Relaxed point defects in ZrTi5C3 (C2/m)

Each is one defect in a periodic cell, named by the atoms that it adds and removes. Nearby atoms may have rearranged, and its site needn't be the most stable one. Unless it was free, the lattice is the bulk crystal's, which may come from another functional.

One C vacancy (C23Ti40Zr8), relaxed in r2SCAN:
71
Lattice="3.5027 7.0667 -7.223 -7.0055 0 14.446 2.7586 0 14.4491" pbc="T T T"
Ti 2.786 5.653 -2.405
Ti 0 2.157 0
Ti 0 4.963 0
C 1.038 3.546 1.192
Zr -0.077 0 2.068
Ti 2.129 4.953 2.359
Ti -0.61 3.554 2.644
C -1.71 0 3.577
C 3.131 3.533 3.613
Ti -0.717 1.413 4.818
C -0.815 3.533 4.825
Ti 4.172 4.951 4.864
Ti -0.769 5.653 4.887
Zr 1.431 3.548 5.017
C 0.337 0 6.017
Ti -0.81 3.519 6.993
C -3.503 0 7.223
Ti 1.379 1.409 7.225
Ti -3.503 2.104 7.223
C 1.379 3.528 7.225
Ti -3.503 4.91 7.223
Ti 1.379 5.653 7.225
Ti -1.313 0 7.443
Ti 3.568 3.519 7.456
C -2.465 3.521 8.415
Zr -3.568 0 9.447
Zr 1.328 3.548 9.432
C -1.307 0 9.616
Ti -1.373 2.114 9.582
C 3.574 3.533 9.624
Ti -1.413 4.951 9.585
Ti 3.528 5.653 9.562
Ti 0.78 0 9.891
Ti -4.113 3.513 9.867
C -0.372 3.533 10.836
Ti -1.5 0 11.804
Ti 3.369 3.554 11.805
C 0.592 0 12.031
C -4.318 3.534 12.048
Ti -4.272 1.413 12.11
Ti 0.669 2.115 12.087
Ti 0.629 4.953 12.091
Zr -2.072 3.519 12.24
C -3.139 0 13.229
C 1.721 3.546 13.257
Ti 0.434 0 14.193
Ti -4.312 3.548 14.216
Ti -2.123 1.413 14.448
C -2.123 3.539 14.448
Ti -2.123 5.658 14.448
Ti -4.681 0 14.702
Ti 0.066 3.548 14.679
C -1.108 0 15.666
Zr -2.175 3.519 16.655
Ti 0.025 1.413 16.785
Ti -4.916 2.115 16.808
C 0.071 3.534 16.847
C -4.839 0 16.864
Ti -0.028 5.653 16.854
Ti -2.747 0 17.092
Ti -5.027 0 19.004
Ti -0.134 3.513 19.028
C -2.94 0 19.279
Ti -2.873 2.114 19.314
Zr -0.679 0 19.448
C -1.782 3.521 20.48
Ti -2.934 0 21.452
C -4.584 0 22.878
Ti -3.53 1.413 24.077
C -2.537 0 25.319
Zr -4.17 0 26.827
